Relaxed crystal structures

La2Ti2O7 (C2/m), relaxed in r2SCAN:
{"group": "C2/m", "cell": {"a": 7.484, "b": 9.592, "c": 5.157, "beta": 101.18}, "sites": [["La", "4g", 0, 0.3005, 0], ["Ti", "4i", 0.2292, 0, 0.418], ["O", "2c", 0, 0, 0.5], ["O", "4i", 0.3955, 0, 0.725], ["O", "8j", 0.2437, 0.1552, 0.2221]]}

Sc2Zr2O7 (C2/m), relaxed in r2SCAN:
{"group": "C2/m", "cell": {"a": 6.707, "b": 8.922, "c": 5.479, "beta": 100.57}, "sites": [["Sc", "4g", 0, 0.3113, 0], ["Zr", "4i", 0.2578, 0, 0.3969], ["O", "2c", 0, 0, 0.5], ["O", "4i", 0.4442, 0, 0.7438], ["O", "8j", 0.2284, 0.1846, 0.1953]]}

La2Zr2O7 (C2/m), relaxed in r2SCAN:
{"group": "C2/m", "cell": {"a": 7.189, "b": 10.041, "c": 5.651, "beta": 100.51}, "sites": [["La", "4g", 0, 0.3072, 0], ["Zr", "4i", 0.2531, 0, 0.4023], ["O", "2c", 0, 0, 0.5], ["O", "4i", 0.4412, 0, 0.7195], ["O", "8j", 0.2327, 0.1642, 0.2057]]}

Sc2Zr2O7 (Fd-3m), relaxed in r2SCAN:
{"group": "Fd-3m", "origin": 2, "cell": {"a": 10.202}, "sites": [["Sc", "16c", 0, 0, 0], ["Zr", "16d", 0.5, 0.5, 0.5], ["O", "8a", 0.125, 0.125, 0.125], ["O", "48f", 0.4014, 0.125, 0.125]]}
